Relaxed point defects in Rh5AgZn6 (Immm)

Each is one defect in a periodic cell, named by the atoms that it adds and removes. Nearby atoms may have rearranged, and its site needn't be the most stable one. Unless it was free, the lattice is the bulk crystal's, which may come from another functional.

One Ag vacancy (Ag4Rh25Zn30), relaxed in r2SCAN:
59
Lattice="6.3519 3.0267 -6.3517 12.7037 6.0535 0 8.4692 -6.0535 0" pbc="T T T"
Rh 8.472 0.031 -4.291
Rh 12.704 0 -4.313
Rh 16.935 -0.031 -4.291
Rh 21.141 0.004 -4.289
Zn 23.287 1.475 -4.299
Zn 14.825 4.578 -4.299
Rh 16.97 6.05 -4.289
Rh 12.669 -3.052 -4.244
Zn 14.805 -1.569 -4.188
Zn 10.575 -1.542 -4.162
Zn 14.832 1.542 -4.162
Zn 6.353 1.558 -4.179
Zn 10.602 1.569 -4.188
Zn 19.03 1.557 -4.173
Rh 8.469 3.027 -4.178
Rh 21.185 2.995 -4.239
Rh 12.739 3.052 -4.244
Rh 16.926 3.058 -4.239
Zn 10.585 4.496 -4.179
Zn 19.081 4.497 -4.173
Zn 8.481 -1.485 -2.19
Zn 12.679 -1.47 -2.178
Zn 4.233 1.469 -2.173
Zn 12.729 1.47 -2.178
Zn 16.927 1.485 -2.19
Zn 21.157 1.458 -2.164
Zn 12.705 4.584 -2.173
Zn 16.954 4.596 -2.164
Rh 14.821 6.053 -2.174
Rh 10.584 -3.058 -2.061
Rh 14.789 -3.023 -2.063
Zn 16.935 -1.552 -2.053
Rh 6.387 0.025 -2.107
Rh 10.574 0.031 -2.113
Rh 14.833 -0.031 -2.113
Rh 19.021 -0.025 -2.107
Zn 8.473 1.552 -2.053
Rh 10.619 3.023 -2.063
Rh 14.824 3.058 -2.061
Rh 19.056 3.027 -2.039
Zn 10.576 -4.655 0
Ag 4.226 -3.01 0
Ag 8.478 -3.043 0
Ag 12.725 -3.036 0
Zn 10.609 -1.457 0
Zn 14.918 -1.507 0
Zn 2.127 -1.399 0
Zn 6.352 -1.435 0
Rh 8.487 -0.057 0
Rh 4.274 0.036 0
Rh 12.704 0 0
Rh 16.92 0.057 0
Zn 19.055 1.435 0
Zn 6.494 1.523 0
Zn 10.489 1.507 0
Zn 14.798 1.457 0
Ag 12.683 3.036 0
Zn 10.445 4.531 0
Rh 12.665 6.017 0

One Rh vacancy (Ag5Rh24Zn30), relaxed in r2SCAN:
59
Lattice="6.3519 3.0267 -6.3517 12.7037 6.0535 0 8.4692 -6.0535 0" pbc="T T T"
Rh 8.458 0.024 -4.335
Rh 12.715 -0.024 -4.335
Rh 16.903 -0.025 -4.342
Rh 12.704 6.053 -4.302
Rh 16.973 6.079 -4.342
Rh 12.694 -3.025 -4.201
Zn 10.572 -1.559 -4.174
Zn 14.818 -1.591 -4.214
Zn 6.355 1.591 -4.214
Zn 10.601 1.559 -4.174
Zn 14.815 1.57 -4.167
Zn 19.046 1.552 -4.187
Zn 23.289 1.559 -4.183
Rh 8.479 3.025 -4.201
Rh 12.707 3.04 -4.209
Rh 16.938 3.027 -4.215
Rh 21.17 3.013 -4.209
Zn 10.588 4.494 -4.183
Zn 14.83 4.502 -4.187
Zn 19.061 4.483 -4.167
Zn 8.463 -1.456 -2.185
Zn 12.694 -1.475 -2.165
Zn 16.937 -1.468 -2.169
Rh 19.046 0.001 -2.151
Zn 4.236 1.468 -2.169
Zn 8.479 1.475 -2.165
Zn 12.71 1.456 -2.185
Zn 16.924 1.468 -2.178
Zn 16.952 4.585 -2.178
Rh 14.83 6.052 -2.151
Rh 6.355 0.014 -2.143
Rh 10.586 0 -2.136
Rh 14.818 -0.014 -2.143
Zn 21.17 1.436 -2.138
Zn 12.707 4.618 -2.138
Rh 10.551 -3.052 -2.01
Rh 6.352 3.027 -2.05
Rh 19.067 3.003 -2.017
Rh 10.622 3.052 -2.01
Rh 14.81 3.051 -2.017
Zn 10.481 -4.687 0
Ag 4.235 -3.027 0
Ag 8.453 -2.993 0
Ag 12.682 -3.048 0
Zn 2.03 -1.37 0
Zn 6.33 -1.404 0
Zn 10.582 -1.425 0
Zn 14.83 -1.438 0
Rh 4.195 0.003 0
Rh 8.464 0.017 0
Rh 12.708 -0.017 0
Rh 16.977 -0.003 0
Zn 6.343 1.438 0
Zn 10.591 1.425 0
Zn 14.842 1.404 0
Zn 19.143 1.37 0
Ag 8.491 3.048 0
Ag 12.719 2.993 0
Zn 10.692 4.687 0

One Zn vacancy (Ag5Rh25Zn29), relaxed in r2SCAN:
59
Lattice="6.3519 3.0267 -6.3517 12.7037 6.0535 0 8.4692 -6.0535 0" pbc="T T T"
Rh 8.463 0.008 -4.31
Rh 12.691 -0.016 -4.317
Rh 16.955 -0.004 -4.316
Rh 21.179 0.021 -4.311
Rh 21.17 2.985 -4.27
Rh 16.94 6.056 -4.315
Rh 12.701 -3.029 -4.208
Zn 10.57 -1.574 -4.19
Zn 14.823 -1.549 -4.173
Zn 6.353 1.573 -4.162
Zn 10.587 1.557 -4.177
Zn 19.059 1.558 -4.186
Zn 23.288 1.554 -4.183
Rh 8.479 3.033 -4.22
Rh 12.714 3.009 -4.214
Rh 16.928 3.018 -4.21
Zn 10.604 4.502 -4.197
Zn 14.819 4.505 -4.199
Zn 19.058 4.481 -4.19
Zn 14.822 1.517 -4.146
Zn 8.47 -1.51 -2.206
Zn 12.707 -1.469 -2.166
Zn 16.936 -1.473 -2.169
Zn 4.253 1.475 -2.155
Zn 8.467 1.478 -2.153
Zn 12.706 1.455 -2.162
Zn 16.922 1.453 -2.162
Zn 21.175 1.477 -2.179
Zn 12.705 4.599 -2.189
Zn 16.939 4.584 -2.175
Rh 6.362 -0.018 -2.138
Rh 10.576 -0.009 -2.142
Rh 14.818 -0.041 -2.082
Rh 19.052 -0.002 -2.144
Rh 14.831 6.059 -2.132
Rh 10.603 -3.03 -2.036
Rh 14.827 -3.006 -2.041
Rh 10.588 3.029 -2.037
Rh 14.815 3.035 -2.042
Rh 19.043 3.011 -2.034
Rh 8.466 -6.038 0
Zn 10.624 -4.606 0
Ag 8.468 -3.04 0
Ag 12.819 -2.947 0
Zn 2.113 -1.421 0
Zn 6.355 -1.442 0
Zn 10.611 -1.438 0
Rh 4.249 -0.002 0
Rh 8.478 -0.026 0
Rh 12.749 -0.028 0
Rh 16.863 -0.042 0
Zn 6.37 1.43 0
Zn 10.596 1.418 0
Zn 14.808 1.427 0
Zn 19.006 1.397 0
Ag 12.694 3.042 0
Ag 16.925 3.026 0
Ag 8.389 3.093 0
Zn 10.563 4.632 0
